Relaxed point defects in LiInS2 (Pna21)

Each is one defect in a periodic cell, named by the atoms that it adds and removes. Nearby atoms may have rearranged, and its site needn't be the most stable one. Unless it was free, the lattice is the bulk crystal's, which may come from another functional.

One In vacancy (In15Li16S32, net moment 1 μB), relaxed in r2SCAN+rVV10:
63
Lattice="-6.9014 -8.0469 6.492 0 -16.0937 12.984 13.8028 16.0937 0" pbc="T T T"
S 4.061 3.029 2.528
S 10.915 11.007 2.513
In -0.444 -0.908 3.14
Li 2.931 1.004 3.198
In 6.277 7.277 3.226
Li 9.692 9.072 3.42
S -0.499 -1.04 5.635
S 2.955 0.969 5.626
S -0.615 -4.982 5.724
S 2.98 -3.107 5.725
S 6.346 3.053 5.685
S 9.806 5.038 5.694
S -4.183 -7.078 5.9
In 0.407 -7.061 6.529
In -2.957 -5.097 6.543
Li 0.611 -3.014 6.545
Li 4.031 -1.033 6.514
In 7.477 1.012 6.511
In 4.021 2.993 6.53
Li 10.849 7.07 6.527
Li 7.608 4.887 6.558
S -2.856 -9.068 8.942
S 3.992 -5.058 8.9
S 3.984 -0.93 8.947
S 10.931 2.955 8.931
S 7.477 4.986 8.918
S 0.551 -7.012 8.999
S 0.499 -2.891 9.038
S 7.42 1.044 8.979
In -3.999 -11.096 9.737
Li 2.878 -7.06 9.708
Li -0.563 -4.974 9.747
In 2.878 -2.997 9.704
Li 9.713 0.993 9.681
In -0.546 -9.078 9.767
In 6.309 -1.012 9.771
Li 6.3 3.037 9.787
S 6.354 -4.995 12.039
S -0.69 -14.033 12.078
S 2.887 -7.077 12.139
S 9.567 0.859 12.09
S 2.938 -11.029 12.211
S -0.564 -9.095 12.246
S 9.848 -2.964 12.247
S 6.244 -1.091 12.243
In -2.96 -13.321 12.915
Li 4.106 -9.047 12.919
In 7.508 -7.023 12.853
In 4.058 -5.053 12.945
Li 7.503 -3.038 13.003
Li 10.893 -0.903 12.977
Li 0.76 -10.895 13.057
S 0.739 -15.046 15.329
S 3.975 -9.003 15.346
S 7.534 -6.923 15.313
S -2.823 -17.066 15.382
S 0.576 -11.071 15.415
S -6.315 -19.171 15.473
Li -0.556 -13.138 16.057
In -3.955 -19.088 16.232
Li 6.318 -5.103 16.208
In 2.909 -11.042 16.259
S 6.186 -8.083 18.634
